Relaxed surfaces of TeS4Cd5 (I-4)

Miller indices refer to the conventional cell with roughly a = 9.5 Å, c = 6.0 Å. A slab's termination, or an adsorbate's site, needn't be the most stable one. Unless it was free, the lattice is the bulk crystal's, which may come from another functional.

A (120) slab (25 Cd, 20 S and 5 Te atoms), relaxed in r2SCAN:
50
Lattice="6.0154 0 0 0 21.2258 0 0 0 23.1565" pbc="T T F"
Te 2.975 14.843 6.905
S 2.958 2.256 7.222
S 3.044 6.357 7.207
S 3.015 10.557 7.31
S 2.982 19.044 7.281
Cd 3.94 0.05 7.672
Cd 4.291 12.608 7.816
Cd 4.342 17.052 7.826
Cd 4.222 4.278 7.856
Cd 4.156 8.452 7.875
Cd 1.503 6.403 9.211
Cd 1.732 2.28 9.433
S 0.114 8.54 9.417
Cd 1.62 10.619 9.409
Cd 1.573 14.814 9.353
Te 0.102 21.222 9.397
S 0.117 4.269 9.462
S 0.112 12.699 9.502
S 0.131 16.934 9.538
Cd 1.733 18.935 9.477
S 3.103 10.613 11.537
Cd 4.491 12.775 11.493
S 3.076 14.916 11.479
S 3.103 2.123 11.62
Cd 4.743 4.11 11.603
Te 3.066 6.368 11.578
Cd 4.743 8.626 11.553
Cd 4.61 16.981 11.578
S 3.076 19.045 11.678
Cd 4.491 21.186 11.664
S 0.131 17.027 13.618
S 0.112 0.037 13.655
Cd 1.62 2.116 13.748
S 0.114 4.195 13.74
S 0.117 8.467 13.694
Cd 1.732 10.456 13.723
Cd 1.733 15.026 13.679
Te 0.102 12.739 13.759
Cd 1.573 19.147 13.804
Cd 1.503 6.332 13.946
Cd 4.291 0.127 15.341
Cd 4.156 4.284 15.282
Cd 4.222 8.458 15.301
Cd 4.342 16.909 15.33
Cd 3.94 12.686 15.485
S 3.015 2.178 15.847
S 3.044 6.379 15.949
S 2.958 10.479 15.935
S 2.982 14.917 15.876
Te 2.975 19.119 16.251

A (312) slab (25 Cd, 20 S and 5 Te atoms), relaxed in r2SCAN with the first 10 atoms held:
50
Lattice="7.3553 0 0 2.4357 17.3422 0 0 0 23.2321" pbc="T T F"
Cd 6.205 4.37 11.439
S 1.246 3.523 11.613
Cd 3.708 7.605 11.606
Te 3.666 10.409 11.628
S 8.525 13.884 11.586
Cd 6.113 14.744 11.628
S 6.169 6.923 11.658
Cd 8.377 11.343 11.673
S 6.078 17.304 11.655
Cd 1.292 0.976 11.793
Te 6.229 7.058 7.015
S 3.839 0.05 7.279
S 1.366 3.577 7.276
S 3.642 10.455 7.25
S 8.576 13.83 7.341
Cd 1.703 1.183 7.696
Cd 6.465 4.435 7.811
Cd 3.835 8.08 7.916
Cd 8.855 11.452 7.934
Cd 6.477 15.015 7.914
Cd 4.938 11.312 9.238
Cd 2.434 4.336 9.44
Cd 2.459 14.533 9.419
Cd 4.718 0.902 9.503
S 4.855 3.471 9.466
Cd 7.307 7.808 9.513
S 4.925 13.855 9.512
Te 2.44 17.331 9.505
S 2.376 6.892 9.564
S 7.293 10.384 9.556
Te 4.881 3.454 13.737
S 2.396 6.943 13.722
S 4.848 13.861 13.674
Cd 2.409 14.71 13.722
Cd 4.898 0.654 13.819
Cd 2.25 4.399 13.832
Cd 7.346 7.836 13.784
S 7.302 10.399 13.778
S 2.44 17.298 13.757
Cd 4.926 11.319 14.014
Cd 4.015 8.015 15.305
Cd 1.503 1.148 15.383
Cd 8.938 11.358 15.403
Cd 6.272 14.982 15.382
Cd 6.545 4.715 15.535
S 3.641 0.033 15.924
S 6.23 7.115 15.937
S 1.296 3.531 16.003
S 3.75 10.366 16.028
Te 8.686 13.97 16.229

A (130) slab (40 Cd, 32 S and 8 Te atoms), relaxed in r2SCAN with the first 30 atoms held:
80
Lattice="12.0308 0 0 3.0077 15.0089 0 0 0 26.3871" pbc="T T F"
Cd 1.355 2.658 11.237
Cd 7.37 2.658 11.237
S 6.024 4.81 11.457
S 12.039 4.81 11.457
Cd 1.653 6.766 11.656
Cd 7.668 6.766 11.656
Te 6.015 9.005 12
Te 12.031 9.005 12
Cd 7.668 11.245 12.343
Cd 13.683 11.245 12.343
S 6.024 13.201 12.542
S 12.039 13.201 12.542
Cd 4.363 0.344 12.762
Cd 10.378 0.344 12.762
S 2.999 2.459 13.194
S 9.015 2.459 13.194
Cd 4.512 4.503 13.501
Cd 10.527 4.503 13.501
S 2.999 6.546 13.808
S 9.015 6.546 13.808
Cd 4.363 8.662 14.239
Cd 10.378 8.662 14.239
S 3.016 10.813 14.459
S 9.031 10.813 14.459
Cd 4.66 12.769 14.658
Cd 10.676 12.769 14.658
Te 0 0 15.001
Te 6.015 0 15.001
Cd 1.653 2.24 15.345
Cd 7.668 2.24 15.345
S 6.155 5.303 7.151
S 5.982 9.635 7.683
S 11.87 9.758 7.671
Cd 6.969 7.375 7.939
S 5.887 13.718 8.353
S 11.892 13.848 8.364
Cd 13.48 8.266 8.485
Te 8.697 3.001 8.674
Cd 7.087 11.6 8.65
Cd 13.053 11.751 8.676
Te 2.673 3.05 8.764
Cd 4.051 0.74 9.131
Cd 4.832 4.779 9.099
Cd 10.186 0.79 9.205
S 9.051 7.215 9.546
S 3.143 7.086 9.602
Cd 4.498 9.31 9.674
Cd 10.358 9.363 9.741
Cd 10.184 4.961 9.78
S 2.999 11.378 10.167
S 9.045 11.48 10.211
Cd 4.519 13.456 10.44
Cd 10.512 13.573 10.457
S 12.039 0.501 10.849
S 5.955 0.566 10.784
S 6.056 4.275 15.533
S 12.082 4.255 15.498
Cd 1.495 6.327 15.919
Cd 7.493 6.359 15.938
S 5.998 8.497 16.219
S 12.071 8.455 16.16
Cd 7.596 10.54 16.544
Cd 13.483 10.563 16.513
S 6.237 12.742 16.687
Cd 12.883 14.856 16.77
S 11.95 12.545 16.871
Cd 4.246 3.909 17.207
Cd 10.278 3.955 17.182
S 2.902 1.88 17.49
S 8.903 1.94 17.531
Cd 4.653 0.107 17.563
Cd 10.225 8.313 17.839
Cd 4.135 8.166 17.853
Cd 4.561 11.641 17.893
Te 2.768 5.913 18.413
Te 8.872 5.997 18.375
Cd 9.856 12.522 18.506
S 2.875 10.218 18.649
S 8.927 10.24 18.638
S 9.127 14.586 19.392

A (211) slab (15 Cd, 12 S and 3 Te atoms), relaxed in r2SCAN with the first 10 atoms held:
30
Lattice="7.3553 0 0 3.6656 10.6233 0 0 0 24.0997" pbc="T T F"
S 4.872 2.507 10.726
Cd 2.522 3.528 10.658
Cd 8.573 10.616 11.212
S 3.629 9.766 11.343
Cd 3.481 7.292 11.936
Te 6.125 6.368 12.079
Cd 6.168 3.617 12.618
S 1.273 2.959 12.805
Cd 1.309 0.414 13.102
S 7.371 10.242 13.441
S 3.919 8.863 7.136
S 6.274 5.503 7.696
Cd 9.138 9.185 8.006
Cd 4.184 6.607 8.235
Te 1.488 2.293 8.275
Cd 6.403 3.342 8.938
Cd 4.824 10.325 9.117
S 7.259 9.301 9.401
Cd 7.37 6.675 9.647
S 2.471 6.026 9.933
S 2.373 6.679 14.102
Cd 7.44 7.785 14.27
S 4.869 3.453 14.796
Cd 5.238 0.999 14.913
Cd 2.38 4.124 14.915
Cd 3.981 8.008 15.475
Te 0.288 0.111 15.768
Cd 6.618 4.783 16.241
S 6.156 7.214 16.317
S 8.585 3.669 16.973
